Relaxed structures from a DFT study of these cases:
- Ta in place of one Si atom in the top plane of the Si-terminated Mo3Si(110) surface
- Ta in place of one Si atom 3.2 Å below the Si-terminated Mo3Si(110) surface

They can include metastable forms, forms that only their symmetry keeps from distorting, and reference structures, such as a clean host or a free molecule. Many lattices were held, and may come from another functional. Learned potentials proposed many of the starting structures, and made any amorphous part.

A slab (36 Mo, 15 Si and 1 Ta atoms), relaxed in rev-vdW-DF2 with the first 16 atoms held:
52
Lattice="8.4742 0 0 -2.8247 7.9895 0 0 0 23.9" pbc="T T F"
Si 0 0 5.5
Si 4.237 0 5.5
Si -1.412 3.995 5.5
Si 2.825 3.995 5.5
Mo 6.356 1.498 6.365
Mo 0.706 2.497 6.365
Mo 0.706 5.493 6.365
Mo 3.531 6.491 6.365
Mo 2.119 0 7.23
Mo 3.531 1.997 7.23
Mo 4.943 3.995 7.23
Mo -2.119 5.992 7.23
Mo 7.768 0.499 8.095
Mo -0.706 3.495 8.095
Mo 2.119 4.494 8.095
Mo 2.119 7.49 8.095
Si 1.409 1.997 8.933
Si 5.65 1.997 8.936
Si 0 5.992 8.931
Si 4.236 5.995 8.933
Mo 3.511 0.514 9.827
Mo 3.551 3.481 9.831
Mo 6.335 4.508 9.827
Mo -2.099 7.476 9.838
Mo 6.348 0.007 10.673
Mo 7.759 2.002 10.673
Mo 0.704 3.995 10.661
Mo 2.118 5.994 10.661
Mo 2.111 1.5 11.554
Mo 4.959 2.485 11.558
Mo 4.938 5.499 11.554
Mo -0.696 6.485 11.554
Si 4.235 0.001 12.408
Si 8.467 0.005 12.409
Si 2.819 3.999 12.387
Si 7.06 3.996 12.408
Mo 0.615 2.545 13.27
Mo 0.801 5.425 13.275
Mo 3.455 6.561 13.27
Mo 6.418 1.454 13.351
Mo 3.507 2.009 14.083
Mo 4.925 4.014 14.083
Mo -2.114 5.985 14.11
Mo -0.698 7.988 14.11
Mo 7.885 0.416 15.111
Mo -0.802 3.559 15.07
Mo 2.234 4.412 15.067
Mo 2.026 7.558 15.07
Si 1.355 2.044 15.661
Si 0.073 5.941 15.658
Si 4.174 6.03 15.662
Ta 5.762 1.917 15.875

A slab (36 Mo, 15 Si and 1 Ta atoms), relaxed in rev-vdW-DF2 with the first 16 atoms held:
52
Lattice="8.4742 0 0 -2.8247 7.9895 0 0 0 23.9" pbc="T T F"
Si 0 0 5.5
Si 4.237 0 5.5
Si -1.412 3.995 5.5
Si 2.825 3.995 5.5
Mo 6.356 1.498 6.365
Mo 0.706 2.497 6.365
Mo 0.706 5.493 6.365
Mo 3.531 6.491 6.365
Mo 2.119 0 7.23
Mo 3.531 1.997 7.23
Mo 4.943 3.995 7.23
Mo -2.119 5.992 7.23
Mo 7.768 0.499 8.095
Mo -0.706 3.495 8.095
Mo 2.119 4.494 8.095
Mo 2.119 7.49 8.095
Si 1.411 2 8.936
Si 5.646 2 8.925
Si 0.019 5.978 8.929
Si 4.234 5.993 8.936
Mo 3.501 0.502 9.84
Mo 3.558 3.476 9.823
Mo 6.343 4.521 9.84
Mo -2.079 7.462 9.806
Mo 6.332 0.011 10.655
Mo 7.75 2.016 10.655
Mo 0.718 3.986 10.681
Mo 2.131 5.984 10.681
Mo 2.145 1.543 11.572
Mo 4.96 2.485 11.56
Mo 4.91 5.453 11.572
Mo -0.678 6.471 11.56
Si 4.228 0.004 12.435
Si 2.817 4.001 12.439
Si 7.055 4.002 12.435
Ta -2.814 7.982 12.49
Mo 6.394 1.471 13.343
Mo 0.64 2.609 13.308
Mo 0.774 5.445 13.32
Mo 3.403 6.517 13.308
Mo 3.513 2.014 14.146
Mo 4.921 4.006 14.146
Mo -2.096 5.962 14.214
Mo -0.67 7.978 14.214
Mo -0.798 3.536 15.122
Mo 2.05 7.563 15.122
Mo 7.791 0.483 15.2
Mo 2.176 4.454 15.164
Si 5.672 1.982 15.726
Si 1.335 2.053 15.694
Si 0.093 5.927 15.725
Si 4.159 6.048 15.694
